Relaxed structures from a DFT study of these cases:
- interstitial N in RuAl (Pm-3m)
- a neutral Al vacancy in RuAl (Pm-3m); reconstructed, with one Ru atom moved from its own site to a site of Al
- N trapped at a vacancy of Al in RuAl (Pm-3m)
- a neutral Ru vacancy in RuAl (Pm-3m)
- N trapped at a vacancy of Ru in RuAl (Pm-3m)
- N migration by the interstitial mechanism in RuAl (Pm-3m)

They can include metastable forms, forms that only their symmetry keeps from distorting, and reference structures, such as a clean host or a free molecule. Many lattices were held, and may come from another functional. Learned potentials proposed many of the starting structures, and made any amorphous part.

A supercell (54 Al, 1 N and 54 Ru atoms), relaxed in r2SCAN:
109
Lattice="8.9562 0 8.9562 0 8.9562 8.9562 -8.9562 0 8.9562" pbc="T T T"
Al -1.502 1.492 4.493
Al 1.494 1.492 4.528
Ru -0.005 2.991 5.987
Ru 2.992 2.991 5.986
Al -4.469 1.492 7.428
Al -1.5 1.493 7.472
Al 1.494 1.493 7.47
Al 4.487 1.493 7.472
Al -1.493 4.479 7.48
Al 1.494 4.486 7.472
Ru -8.951 0.005 8.957
Ru -5.976 0.004 8.957
Ru -3.009 0.003 8.957
Ru 5.996 0.003 8.957
N -7.464 1.492 8.957
Ru -5.977 2.978 8.957
Ru -3.009 2.982 8.957
Ru -0.001 2.988 8.957
Ru 2.989 2.988 8.957
Ru -2.985 5.971 8.957
Ru 0.004 5.995 8.957
Al -1.5 1.493 10.442
Al 1.494 1.493 10.444
Al 4.488 1.493 10.442
Al -1.494 4.48 10.434
Al 1.494 4.487 10.442
Al 4.481 4.48 10.434
Al -4.469 1.492 10.486
Al 7.456 1.493 10.486
Al -4.477 4.478 10.451
Al -1.493 7.463 10.451
Al 1.493 7.455 10.486
Al -7.463 1.492 10.782
Ru -2.983 2.992 11.944
Ru -0.005 2.991 11.928
Ru 2.992 2.991 11.928
Ru 5.971 2.992 11.944
Ru -5.963 5.972 11.944
Ru -2.985 5.971 11.929
Ru -0.005 5.969 11.944
Ru 2.993 5.969 11.944
Ru -2.986 8.949 11.944
Ru -5.944 3.011 11.985
Ru 8.931 3.011 11.985
Ru -0.026 8.93 11.986
Ru 3.012 8.93 11.985
Al -4.467 1.493 13.449
Al -1.502 1.493 13.421
Al 1.494 1.493 13.385
Al 4.489 1.492 13.421
Al -7.462 4.488 13.449
Al -4.461 4.494 13.449
Al -1.508 4.495 13.421
Al 1.494 4.488 13.421
Al 4.496 4.494 13.421
Al 7.448 4.495 13.449
Al -4.461 7.447 13.421
Al -1.508 7.447 13.449
Al 4.496 7.447 13.449
Al 1.494 7.453 13.449
Ru -2.986 2.992 14.927
Ru -0.026 3.011 14.885
Ru 3.012 3.011 14.885
Ru 5.973 2.991 14.927
Ru -5.963 5.97 14.927
Ru -2.984 5.971 14.941
Ru -0.005 5.972 14.927
Ru 2.993 5.972 14.927
Ru 5.972 5.971 14.941
Ru 8.951 5.969 14.927
Ru -5.944 8.93 14.885
Ru -2.983 8.95 14.927
Ru 5.97 8.95 14.927
Ru -0.005 8.95 14.943
Ru 2.992 8.95 14.943
Al 1.493 1.492 16.087
Al -1.5 1.492 16.384
Al -4.476 4.48 16.436
Al -1.492 4.479 16.419
Al 1.493 4.486 16.384
Al 4.479 4.478 16.419
Al -7.463 7.455 16.384
Al -4.477 7.463 16.419
Al -1.493 7.462 16.436
Al 1.494 7.455 16.428
Al 4.481 7.462 16.436
Al 7.464 7.463 16.419
Ru -2.96 2.982 17.913
Ru 0.006 2.979 17.913
Ru 0.004 5.946 17.913
Ru 2.983 5.946 17.913
Ru -5.973 5.995 17.913
Ru -2.985 5.971 17.913
Ru -0.001 8.953 17.914
Ru 2.989 8.954 17.914
Al -1.492 4.479 19.407
Al 1.494 4.486 19.442
Al -4.477 7.463 19.407
Al -1.494 7.462 19.39
Al 1.494 7.455 19.398
Al 4.481 7.462 19.39
Ru -2.985 5.971 20.885
Ru -0.005 5.972 20.899
Ru -2.983 8.95 20.9
Ru -0.005 8.951 20.884
Ru 2.992 8.95 20.884
Al -1.508 7.447 22.377
Al 1.494 7.453 22.377
Ru -0.026 8.93 23.841

A supercell (53 Al, 1 N and 54 Ru atoms), relaxed in r2SCAN:
108
Lattice="8.9562 0 8.9562 0 8.9562 8.9562 -8.9562 0 8.9562" pbc="T T T"
Ru -2.954 0.004 2.983
Ru 0.047 0.048 2.989
Al -1.519 1.492 4.496
Ru 1.579 1.581 4.723
Ru 0.028 0.029 5.995
Ru -2.971 2.995 5.969
Ru -0.024 3.003 6.032
Ru 3.009 3.009 6.049
Ru -0.014 5.95 5.975
Al -4.448 1.476 7.432
Al -1.514 1.492 7.49
Al 4.509 1.476 7.505
Al -1.531 4.506 7.503
Al 1.476 4.51 7.505
Al 1.484 1.485 7.554
Ru -3.004 2.99 8.97
Ru -0.01 2.995 8.972
Ru 2.99 2.991 8.97
Ru 5.971 2.991 8.961
Ru -2.98 5.977 8.979
Ru -0.009 5.976 8.961
Ru 2.989 5.972 8.961
Al -7.434 1.523 10.023
Al -4.475 1.484 10.397
Al 7.45 1.487 10.398
Al 1.486 7.452 10.398
Al -1.5 1.484 10.453
Al 1.492 1.492 10.465
Al 4.481 1.492 10.462
Al -4.472 4.486 10.451
Al -1.496 4.484 10.465
Al 1.491 4.482 10.462
Al 4.479 4.481 10.467
Al -1.494 7.463 10.454
N -7.485 1.473 11.841
Ru -6.019 0.04 11.929
Ru -3.028 0.013 11.936
Ru -0.001 0 11.946
Ru -8.917 2.939 11.929
Ru -3.014 2.974 11.935
Ru -0.009 2.987 11.946
Ru 2.988 2.989 11.945
Ru 6 2.982 11.935
Ru -5.983 5.943 11.935
Ru -2.995 5.962 11.943
Ru 0.003 6.002 11.939
Ru 2.981 6.001 11.935
Al -4.476 1.477 13.441
Al -1.509 1.484 13.436
Al 1.493 1.494 13.432
Al 4.485 1.493 13.427
Al -7.48 4.481 13.44
Al -4.469 4.488 13.425
Al -1.502 4.484 13.426
Al 1.492 4.486 13.427
Al 4.479 4.48 13.416
Al 7.461 4.48 13.434
Al -4.473 7.455 13.427
Al -1.491 7.466 13.442
Al 4.479 7.462 13.434
Al 1.491 7.438 13.452
Ru -3.037 2.989 14.914
Ru -0.017 2.997 14.909
Ru 2.994 2.995 14.915
Ru -5.968 5.92 14.914
Ru -2.982 5.976 14.914
Ru -0.011 5.99 14.926
Ru 2.994 5.986 14.925
Ru 5.976 5.977 14.906
Ru -5.96 8.94 14.909
Ru -2.967 8.946 14.926
Ru 5.95 8.943 14.931
Ru 3.002 8.933 14.987
Al 1.482 1.483 16.34
Al -1.514 1.499 16.394
Al -1.519 4.491 16.397
Al 1.475 4.509 16.388
Al 4.52 4.521 16.389
Al -7.458 7.444 16.394
Al -4.466 7.439 16.397
Al 1.492 7.443 16.447
Al 7.446 7.447 16.404
Al -1.506 7.452 16.432
Al -4.429 4.529 16.471
Al 4.505 7.426 16.459
Ru 3.033 3.035 17.816
Ru -0.025 3.022 17.867
Ru -2.974 5.983 17.933
Ru -0.012 5.977 17.91
Ru 2.989 5.953 17.926
Ru -5.935 8.933 17.867
Ru -2.98 8.945 17.91
Ru -0.01 8.947 17.923
Ru 2.994 8.947 17.928
Ru 5.974 8.948 17.917
Ru 8.929 8.93 17.865
Al -1.498 4.486 19.4
Al 1.483 4.482 19.353
Al -4.472 7.459 19.401
Al -1.489 7.468 19.435
Al 1.483 7.457 19.409
Al 4.482 7.461 19.421
Ru 0.012 5.929 20.892
Ru -2.984 5.974 20.899
Ru 2.987 8.948 20.902
Al 1.483 7.448 22.392
Al -1.492 7.465 22.368
Ru -0.016 8.941 23.872

A supercell (53 Al, 1 N and 54 Ru atoms), relaxed in r2SCAN:
108
Lattice="8.9562 0 8.9562 0 8.9562 8.9562 -8.9562 0 8.9562" pbc="T T T"
Ru -0.002 0.001 0.026
Ru -2.968 0.004 2.983
Ru 1.535 1.841 4.438
Al -1.522 1.497 4.476
Ru 0.074 0.031 5.9
Ru -2.957 0.003 5.97
Ru 5.947 0 5.969
Ru -2.968 2.993 5.978
Ru -0.017 3.061 5.986
Al -4.469 1.476 7.459
Al -1.492 1.506 7.459
Al 1.491 1.498 7.49
Al 4.477 1.49 7.459
Al -1.532 4.507 7.501
Al 1.485 4.522 7.489
Ru -0.002 0.004 8.926
Ru 2.99 0.004 8.933
Ru -0.006 2.991 8.94
Ru 2.987 2.988 8.936
Ru -5.968 0.013 8.991
Ru -2.979 0.007 8.95
Ru 5.971 0.01 8.955
Ru -5.969 2.986 8.957
Ru -3.005 2.969 8.973
Ru 5.973 2.968 8.953
Ru -0.012 5.976 8.956
Al -1.492 1.479 10.444
Al 1.492 1.49 10.443
Al -4.477 4.481 10.447
Al -1.516 4.465 10.426
Al 1.493 4.457 10.434
Al 4.501 4.455 10.425
Al 1.487 7.412 10.422
Al -7.441 1.511 10.452
Al -4.486 1.501 10.457
Al 4.476 1.491 10.452
Al 7.464 1.491 10.454
Al -1.505 7.459 10.452
Ru -3.023 0.014 11.94
Ru -0.004 0.008 11.94
Ru 2.986 0.004 11.941
Ru -2.994 2.987 11.939
Ru -0.012 2.976 11.933
Ru 2.992 2.974 11.935
Ru 5.99 2.988 11.938
Ru -0.032 5.925 11.907
Ru 3.021 5.919 11.904
Ru -3.004 5.958 11.933
Ru 0.038 8.943 11.948
Ru 2.974 8.921 11.948
Al -4.482 1.509 13.413
Al -1.504 1.486 13.442
Al 1.491 1.495 13.434
Al 4.484 1.493 13.435
Al 1.49 4.411 13.436
Al -4.464 4.512 13.433
Al -1.511 4.469 13.446
Al 4.493 4.457 13.434
Al 7.435 4.523 13.437
Al -7.46 4.58 13.431
Al 1.497 7.059 13.43
Al -1.508 7.428 13.423
Al 4.504 7.412 13.439
Al -4.462 7.477 13.443
N 1.531 8.922 13.395
Ru -0.007 -0.001 14.934
Ru 2.987 0.007 14.93
Ru -5.979 3.041 14.94
Ru -3.037 2.989 14.915
Ru -0.012 2.979 14.939
Ru 2.991 2.974 14.94
Ru -5.961 5.976 14.923
Ru -2.98 5.981 14.937
Ru 5.971 5.977 14.939
Ru 8.942 5.988 14.943
Ru 2.974 8.94 14.893
Ru -0.035 5.942 14.961
Ru 3.018 5.925 14.961
Al -1.493 1.494 16.417
Al 1.481 1.482 16.432
Al -1.511 4.451 16.436
Al 1.478 4.469 16.436
Al 4.504 4.467 16.441
Al 1.5 7.426 16.435
Al -7.459 7.477 16.428
Al -4.483 7.486 16.419
Al -1.485 7.481 16.41
Al 4.481 7.458 16.43
Al 7.457 7.485 16.426
Al -4.442 4.52 16.454
Ru -5.963 5.973 17.91
Ru -2.976 5.996 17.903
Ru -0.009 5.979 17.91
Ru 2.99 5.957 17.93
Ru 5.965 5.987 17.92
Ru 0.009 2.988 17.96
Al -1.529 4.518 19.374
Al 1.495 4.505 19.393
Al -4.458 7.453 19.385
Al -1.492 7.486 19.413
Al 1.482 7.483 19.387
Al 4.485 7.485 19.397
Ru -0.007 3.038 20.905
Ru -2.988 5.973 20.889
Ru 0.008 5.975 20.884
Ru 2.993 6.005 20.885
Al -1.5 7.473 22.381
Al 1.483 7.478 22.398

A supercell (54 Al, 1 N and 53 Ru atoms), relaxed in r2SCAN:
108
Lattice="8.9562 0 8.9562 0 8.9562 8.9562 -8.9562 0 8.9562" pbc="T T T"
Al -1.498 1.499 4.525
Al 1.516 1.503 4.497
Ru -2.991 2.992 5.983
Ru 0.005 2.99 5.986
Al 4.472 1.497 7.416
Al -4.488 1.499 7.467
Al -1.491 1.491 7.472
Al 1.497 1.493 7.471
Al -1.499 4.488 7.467
Al 1.502 4.48 7.474
Ru -5.995 0.007 8.956
Ru 0 0 8.956
Ru 3.017 0.011 8.956
Ru 5.993 0.035 8.956
N 7.437 1.519 8.956
Ru -2.984 2.984 8.956
Ru 0.002 2.994 8.956
Ru 3.017 2.974 8.956
Ru 5.985 2.972 8.956
Ru -0.007 5.995 8.956
Ru 2.971 5.986 8.956
Al -4.488 1.499 10.445
Al -1.491 1.491 10.439
Al 1.497 1.493 10.441
Al -4.476 4.476 10.421
Al -1.499 4.488 10.445
Al 1.502 4.48 10.437
Al 4.473 4.484 10.45
Al -7.463 1.497 10.487
Al 4.472 1.497 10.495
Al -1.496 7.463 10.487
Al 1.5 7.457 10.452
Al 7.489 1.468 10.768
Ru -5.966 2.994 11.943
Ru -2.991 2.992 11.929
Ru 0.005 2.99 11.925
Ru 2.987 2.993 11.943
Ru -2.993 5.967 11.943
Ru 0.007 5.984 11.931
Ru 2.991 5.966 11.934
Ru 5.963 5.97 11.943
Ru 2.973 8.95 11.931
Ru -8.927 2.996 11.973
Ru 5.952 3.005 11.977
Ru -2.996 8.928 11.973
Ru 0.04 8.917 12.013
Al -4.487 1.486 13.421
Al -1.498 1.499 13.387
Al 1.516 1.504 13.415
Al 4.469 1.486 13.447
Al -7.455 4.494 13.447
Al -4.488 4.489 13.422
Al -1.486 4.487 13.421
Al 1.501 4.494 13.421
Al 4.468 4.489 13.445
Al 7.47 4.487 13.447
Al -4.493 7.456 13.447
Al 4.463 7.456 13.421
Al -1.503 7.441 13.452
Al 1.526 7.431 13.46
Ru -5.969 2.993 14.925
Ru -3.005 3.005 14.89
Ru 0.029 2.997 14.895
Ru 2.99 2.994 14.925
Ru -8.949 5.984 14.937
Ru -5.965 5.966 14.933
Ru -2.993 5.97 14.925
Ru 0.007 5.972 14.931
Ru 2.992 5.965 14.943
Ru 5.963 5.967 14.925
Ru -5.983 8.95 14.936
Ru 2.985 8.949 14.931
Ru 5.96 8.928 14.895
Ru -2.989 8.952 14.942
Ru 0.005 8.952 14.943
Al -1.467 1.468 16.1
Al 1.494 1.497 16.381
Al -4.484 4.484 16.418
Al -1.496 4.485 16.372
Al 1.495 4.479 16.418
Al 4.481 4.476 16.447
Al -7.457 7.457 16.416
Al -4.479 7.455 16.43
Al -1.493 7.46 16.427
Al 1.495 7.462 16.442
Al 4.478 7.461 16.418
Al 7.46 7.463 16.381
Ru -0.035 2.964 17.912
Ru 2.943 2.967 17.912
Ru -2.973 5.94 17.912
Ru -0.011 5.94 17.912
Ru 2.989 5.968 17.912
Ru 5.99 6.014 17.912
Ru -2.994 8.955 17.912
Al 1.495 4.479 19.406
Al -4.479 7.455 19.393
Al -1.493 7.46 19.397
Al 1.495 7.462 19.382
Al 4.478 7.461 19.406
Al -1.496 4.485 19.451
Ru 0.007 5.972 20.893
Ru 2.992 5.965 20.881
Ru 2.985 8.95 20.892
Ru -2.989 8.952 20.882
Ru 0.005 8.952 20.881
Al -1.503 7.441 22.371
Al 1.526 7.431 22.364
Ru 0.04 8.917 23.811
